Relaxed surfaces of HfTi5N5 (Cm)

Miller indices refer to the conventional cell with roughly a = 5.3 Å, b = 9.1 Å, c = 5.3 Å, beta = 109.5°. A slab's termination, or an adsorbate's site, needn't be the most stable one. Unless it was free, the lattice is the bulk crystal's, which may come from another functional.

A (131) slab (4 Hf, 20 N and 20 Ti atoms), relaxed in RPBE with the first 22 atoms held:
44
Lattice="6.8682 0 0 2.6925 8.1715 0 0 0 21.7177" pbc="T T F"
N 5.104 5.092 6.232
N 3.832 1.02 6.254
N 6.536 2.412 6.28
N 7.896 6.44 6.266
N 3.75 7.808 6.286
Hf 1.724 1.626 6.399
Ti 4.613 3.006 6.44
Ti 5.855 7.134 6.401
Ti 5.772 0.292 6.474
Ti 7.084 4.552 6.463
Ti 3.151 5.919 6.465
Ti 6.552 2.39 8.424
N 5.832 0.336 8.489
Ti 3.817 1.123 8.514
N 1.733 1.693 8.548
N 4.455 3.047 8.517
N 7.226 4.412 8.531
Hf 5.12 5.066 8.517
N 3.038 5.787 8.5
Ti 7.961 6.415 8.476
Ti 3.658 7.875 8.541
Ti 2.348 3.736 8.619
Ti 1.782 1.663 10.629
Ti 3.077 5.794 10.585
Hf 5.834 0.323 10.666
N 3.74 1.012 10.654
Ti 4.393 3.092 10.681
N 2.375 3.74 10.702
Ti 7.213 4.507 10.654
N 5.134 5.098 10.716
N 7.843 6.462 10.678
N 3.767 7.819 10.678
Ti 5.752 7.138 10.776
Ti 3.824 1.029 12.716
Ti 5.259 5.01 12.721
Ti 7.702 6.546 12.748
Ti 3.775 7.965 12.718
Ti 6.448 2.363 12.805
Hf 2.328 3.679 12.816
N 1.695 1.677 12.914
N 7.165 4.446 12.932
N 5.738 7.132 12.896
N 5.838 0.301 12.958
N 4.47 3.08 12.952

A (131) slab with H added as an adsorbate (1 H, 4 Hf, 20 N and 20 Ti atoms), relaxed in RPBE with the first 22 atoms held:
45
Lattice="6.8682 0 0 2.6925 8.1715 0 0 0 21.7177" pbc="T T F"
N 5.104 5.092 6.232
N 3.832 1.02 6.254
N 6.536 2.412 6.28
N 7.896 6.44 6.266
N 3.75 7.808 6.286
Hf 1.724 1.626 6.399
Ti 4.613 3.006 6.44
Ti 5.855 7.134 6.401
Ti 5.772 0.292 6.474
Ti 7.084 4.552 6.463
Ti 3.151 5.919 6.465
Ti 6.552 2.39 8.424
N 5.832 0.336 8.489
Ti 3.817 1.123 8.514
N 1.733 1.693 8.548
N 4.455 3.047 8.517
N 7.226 4.412 8.531
Hf 5.12 5.066 8.517
N 3.038 5.787 8.5
Ti 7.961 6.415 8.476
Ti 3.658 7.875 8.541
Ti 2.348 3.736 8.619
Ti 1.78 1.665 10.63
Ti 3.079 5.797 10.573
Hf 5.833 0.327 10.664
N 3.74 1.014 10.658
Ti 4.39 3.09 10.682
N 2.375 3.745 10.7
Ti 7.211 4.509 10.653
N 5.133 5.099 10.714
N 7.839 6.465 10.679
N 3.767 7.82 10.679
Ti 5.75 7.143 10.778
Ti 3.822 1.03 12.716
Ti 5.258 5.018 12.717
Ti 7.696 6.542 12.744
Ti 3.766 7.978 12.717
Ti 6.446 2.368 12.813
Hf 2.319 3.667 12.808
H 3.059 5.801 12.755
N 1.691 1.674 12.932
N 7.163 4.444 12.938
N 5.739 7.133 12.898
N 5.836 0.307 12.961
N 4.47 3.081 12.953
